Relaxed surfaces of InPbCaLiSe4 (Imma)

Miller indices refer to the conventional cell with roughly a = 8.3 Å, b = 8.2 Å, c = 11.5 Å. A slab's termination, or an adsorbate's site, needn't be the most stable one. Unless it was free, the lattice is the bulk crystal's, which may come from another functional.

A (110) slab (4 Ca, 4 In, 4 Li, 4 Pb and 16 Se atoms), relaxed in r2SCAN with the first 16 atoms held:
32
Lattice="8.2104 0 0 -0.2012 8.2079 0 0 0 24.0391" pbc="T T F"
Se 4.168 4.068 10.448
Se 8.022 3.994 10.526
Se 4.248 0.057 10.575
Ca 2.029 2.025 10.551
In 6.135 2.025 10.551
Pb 1.929 6.129 10.551
Li 6.034 6.129 10.551
Se 7.9 8.191 10.653
Se 6.12 1.916 13.386
In 0 0 13.489
Li 4.105 0 13.489
Se 1.921 1.935 13.513
Ca -0.101 4.104 13.489
Pb 4.005 4.104 13.489
Se 6.088 6.273 13.464
Se 1.889 6.292 13.591
Se 5.727 5.983 7.149
Se 2.205 2.207 7.486
Se 1.905 6.017 7.636
Pb 7.909 7.778 7.657
Ca 3.902 8.192 7.689
Se 6.203 2.098 7.782
In 4.192 3.917 7.803
Li 0.14 3.86 7.88
Li 1.78 2.26 16.159
In 1.737 6.312 16.236
Se 0.071 0.07 16.257
Pb 5.707 1.914 16.382
Se 3.893 4.077 16.403
Ca 6.018 6.127 16.35
Se 0.076 4.284 16.553
Se 3.765 7.897 16.89

A (001) slab (4 Ca, 4 In, 4 Li, 4 Pb and 16 Se atoms), relaxed in r2SCAN with the first 16 atoms held:
32
Lattice="8.2565 0 0 0 8.364 0 0 0 23.8501" pbc="T T F"
Se 6.192 2.237 10.429
Se 6.192 6.127 10.429
Pb 0 0 10.517
Pb 4.128 0 10.517
In 0 4.182 10.517
In 4.128 4.182 10.517
Se 2.064 2.237 10.606
Se 2.064 6.127 10.606
Se 0.034 4.182 13.244
Se 4.094 4.182 13.244
Li 2.064 2.091 13.384
Ca 6.192 2.091 13.384
Li 2.064 6.273 13.384
Ca 6.192 6.273 13.384
Se 0.034 0 13.525
Se 4.094 0 13.525
Se 4.142 0 7.684
Se 8.243 0 7.684
Ca 2.064 2.095 7.723
Ca 2.064 6.269 7.723
Li 6.192 2.07 7.815
Se 4.154 4.182 7.835
Se 8.231 4.182 7.835
Li 6.192 6.294 7.815
In 0.052 0 16.08
In 4.076 0 16.08
Pb 0.041 4.182 16.135
Pb 4.087 4.182 16.135
Se 6.192 1.892 16.478
Se 6.192 6.471 16.478
Se 2.064 1.873 16.611
Se 2.064 6.491 16.611

A (100) slab (6 Ca, 6 In, 6 Li, 6 Pb and 24 Se atoms), relaxed in r2SCAN:
48
Lattice="8.2565 0 0 0 11.4681 0 0 0 27.5659" pbc="T T F"
Se 0.024 2.532 7.488
Se 8.232 8.936 7.488
Pb 0 5.734 7.564
In 0 0 8.02
Se 2.128 0.078 9.635
Ca 6.314 2.849 9.613
Se 1.954 5.656 9.565
Se 6.302 5.812 9.565
Ca 1.943 8.619 9.613
Se 6.128 11.39 9.635
Li 1.736 2.812 9.757
Li 6.521 8.656 9.757
Se 4.084 3.045 11.512
In 0 5.734 11.527
Se 4.172 8.423 11.512
Pb 0 0 11.678
In 4.128 5.734 11.723
Pb 4.128 0 11.783
Se 8.25 2.995 11.751
Se 0.007 8.473 11.751
Se 2.075 5.648 13.508
Se 6.181 5.82 13.508
Li 1.888 2.867 13.783
Ca 6.097 2.867 13.783
Ca 2.16 8.601 13.783
Li 6.368 8.601 13.783
Se 2.075 0.086 14.058
Se 6.181 11.383 14.058
In 4.128 0 15.843
Se 8.25 2.739 15.815
Pb 4.128 5.734 15.783
Se 0.007 8.729 15.815
Pb 0 5.734 15.888
In 0 0 16.039
Se 4.084 2.689 16.054
Se 4.172 8.779 16.054
Li 1.736 2.922 17.809
Li 6.521 8.547 17.809
Se 2.128 5.656 17.931
Se 6.128 5.812 17.931
Se 1.954 0.078 18.001
Ca 6.314 2.885 17.953
Ca 1.943 8.583 17.953
Se 6.302 11.39 18.001
In 0 5.734 19.546
Pb 0 0 20.002
Se 0.024 3.202 20.078
Se 8.232 8.266 20.078

A (121) slab (6 Ca, 6 In, 6 Li, 6 Pb and 24 Se atoms), relaxed in r2SCAN with the first 20 atoms held:
48
Lattice="8.2104 0 0 3.749 13.6901 0 0 0 25.6953" pbc="T T F"
Se 10.038 11.932 11.033
Se 8.198 5.078 11.091
Se 5.839 12.004 11.14
Se 3.841 5.044 11.194
Li 1.975 3.138 11.986
Pb 6.08 3.138 11.986
Ca 3.85 9.983 11.986
Pb 7.955 9.983 11.986
Se 8.32 1.233 12.778
Se 10.07 7.963 12.832
Se 3.963 1.199 12.881
Se 5.872 8.035 12.939
In 3.95 6.277 13.747
Li 8.055 6.277 13.747
In 5.825 13.122 13.747
Ca 9.93 13.122 13.747
Se 2.029 4.519 14.556
Se 3.938 11.354 14.614
Se 6.041 4.59 14.662
Se 7.791 11.321 14.717
Se 6.16 5.391 7.542
Se 3.382 12.086 7.507
Pb 4.155 3.858 8.404
Pb 5.529 10.683 8.46
Ca 7.902 3.51 8.685
Li 10.211 10.371 8.891
Se 8.237 8.653 9.308
Se 1.648 1.593 9.353
Se 5.771 1.73 9.376
Se 3.851 8.56 9.361
In 11.703 13.547 9.643
Ca 6.065 6.838 10.082
Li 3.691 0.353 10.441
In 9.996 7.029 10.431
Li 5.555 9.461 15.053
Pb 8.204 2.507 15.294
Ca 4.056 2.57 15.667
Pb 9.511 9.326 16.144
Se 4.008 7.656 16.208
Se 6.204 0.756 16.407
Se 2.122 0.407 16.529
Li 11.568 12.497 16.915
In 8.052 12.729 16.952
In 5.792 5.846 17.056
Ca 2.198 5.662 17.204
Se 7.965 7.107 17.541
Se 4.343 4.119 18.224
Se 9.515 11.122 18.293
